Relaxed structures: P42/mnm RuO2(110) on I41/amd HfSiO4(100)

2 cells of RuO2(110) on 1 of HfSiO4(100), with [001] along [001]; the film is strained by +3.8% and −4.2% in the plane and +0.9% along its normal. The learned potential PET-MAD placed the film on the substrate, for up to three pairs of terminations. DFT then relaxed up to 6 Å on each side of the interface, with the rest of the substrate held and the rest of the film rigid, and the same atoms of each slab alone.

The interface (12 Hf, 80 O, 16 Ru and 12 Si atoms), relaxed in r2SCAN+rVV10:
120
Lattice="5.9625 0 0 0 6.557 0 0 0 46.08" pbc="T T F"
O 5.711 0.001 7.026
O 4.722 3.277 7.026
O 3.362 1.182 8.079
O 1.109 2.094 8.077
Si 5.926 3.277 8.082
O 1.108 4.462 8.076
O 3.361 5.371 8.077
Si 4.507 6.555 8.083
Hf 3.05 3.277 8.26
Hf 1.419 6.556 8.259
O 4.947 3.279 9.431
O 5.487 6.555 9.431
O 2.587 3.279 10.278
O 1.883 6.555 10.279
Hf 5.941 0 11.482
O 4.043 1.214 11.494
O 0.427 2.063 11.495
Si 1.5 3.277 11.492
Hf 4.493 3.279 11.482
O 0.428 4.492 11.495
O 4.044 5.342 11.494
Si 2.972 6.556 11.491
O 1.904 0 12.706
O 2.567 3.279 12.706
O 5.549 0 13.558
O 4.886 3.279 13.558
Hf 1.491 0 14.771
Si 4.472 0 14.771
O 3.395 1.213 14.771
O 1.077 2.065 14.771
Si 0 3.279 14.771
Hf 2.981 3.279 14.771
O 1.077 4.492 14.771
O 3.395 5.344 14.771
O 5.549 0 15.985
O 4.886 3.279 15.985
O 1.904 0 16.837
O 2.567 3.279 16.837
Hf 0 0 18.05
Si 2.981 0 18.05
O 4.058 1.213 18.05
O 0.414 2.065 18.05
Si 1.491 3.279 18.05
Hf 4.472 3.279 18.05
O 0.414 4.492 18.05
O 4.058 5.344 18.05
O 1.904 0 19.263
O 2.567 3.279 19.263
O 5.549 0 20.115
O 4.886 3.279 20.115
O 1.054 2.048 21.318
Hf 2.987 3.279 21.312
Si 5.953 3.277 21.341
O 1.056 4.502 21.3
O 3.395 5.35 21.327
Si 4.478 6.549 21.323
Hf 1.519 6.552 21.344
O 3.407 1.204 21.353
O 4.873 3.285 22.554
O 5.556 6.519 22.551
O 2.485 3.309 23.274
O 1.935 0.017 23.496
Si 1.457 3.177 24.531
Hf 5.949 6.483 24.546
O 0.307 2.023 24.55
Hf 4.399 3.209 24.675
O 0.433 4.449 24.666
O 3.987 5.284 24.74
Si 2.916 6.521 24.816
O 4.149 1.05 24.881
O 2.612 2.832 25.562
O 1.734 0.058 25.958
O 4.687 3.604 26.769
O 1.638 3.886 27.21
Ru 1.702 0.411 28.129
O 0.187 1.691 28.097
O 0.133 5.745 28.125
O 3.175 1.743 28.156
Ru 0.113 3.711 28.153
Ru 3.218 3.723 28.183
O 3.224 5.695 28.183
Ru 4.639 0.459 28.331
O 1.674 3.729 29.475
O 4.677 3.693 29.517
O 1.686 0.444 30.061
O 4.678 0.447 30.181
Ru 0.222 0.433 31.402
Ru 3.159 0.433 31.401
O 0.209 2.4 31.41
O 3.175 2.401 31.404
Ru 1.692 3.706 31.39
Ru 4.675 3.711 31.423
O 0.206 5.022 31.406
O 3.178 5.022 31.4
O 1.69 0.435 32.672
O 4.672 0.435 32.672
O 1.69 3.71 33.333
O 4.672 3.71 33.333
Ru 1.691 0.434 34.634
Ru 4.672 0.434 34.634
O 0.2 1.732 34.614
O 3.181 1.732 34.614
Ru 0.2 3.71 34.593
Ru 3.181 3.71 34.593
O 0.201 5.69 34.61
O 3.182 5.69 34.61
O 1.69 3.712 35.858
O 4.671 3.712 35.858
O 1.69 0.428 36.583
O 4.671 0.428 36.583
Ru 1.688 3.711 37.718
Ru 4.669 3.711 37.718
Ru 0.195 0.432 37.905
Ru 3.176 0.432 37.905
O 0.197 2.435 37.887
O 3.178 2.435 37.887
O 0.198 4.987 37.893
O 3.179 4.987 37.893
O 1.683 0.434 39.04
O 4.664 0.434 39.04

The strained slab of P42/mnm RuO2(110) alone (32 O and 16 Ru atoms), relaxed in r2SCAN+rVV10:
48
Lattice="5.9625 0 0 0 6.557 0 0 0 25.6" pbc="T T F"
O 4.686 3.705 6.672
O 1.706 3.705 6.941
O 0.201 1.701 8.027
O 3.207 1.7 8.026
Ru 0.143 3.705 7.966
Ru 3.269 3.705 7.964
O 0.201 5.71 8.027
O 3.207 5.711 8.026
Ru 1.703 0.427 8.183
Ru 4.686 0.427 8.206
O 1.706 3.706 9.288
O 4.686 3.706 9.36
O 1.703 0.426 10.035
O 4.686 0.426 10.044
Ru 1.705 3.705 11.224
Ru 0.215 0.426 11.306
Ru 3.192 0.426 11.306
O 0.221 2.4 11.267
O 3.187 2.397 11.267
Ru 4.684 3.705 11.274
O 0.221 5.01 11.269
O 3.187 5.012 11.268
O 1.704 0.428 12.552
O 4.685 0.428 12.552
O 1.704 3.703 13.213
O 4.685 3.703 13.213
Ru 1.704 0.427 14.514
Ru 4.685 0.427 14.514
O 0.213 1.725 14.493
O 3.195 1.725 14.493
Ru 0.213 3.703 14.472
Ru 3.194 3.703 14.472
O 0.214 5.683 14.489
O 3.195 5.683 14.489
O 1.703 3.704 15.738
O 4.684 3.704 15.738
O 1.704 0.421 16.463
O 4.685 0.421 16.463
Ru 1.701 3.704 17.598
Ru 4.683 3.704 17.598
Ru 0.208 0.425 17.785
Ru 3.19 0.425 17.785
O 0.21 2.428 17.767
O 3.191 2.428 17.767
O 0.211 4.979 17.772
O 3.192 4.979 17.772
O 1.696 0.427 18.92
O 4.678 0.427 18.92
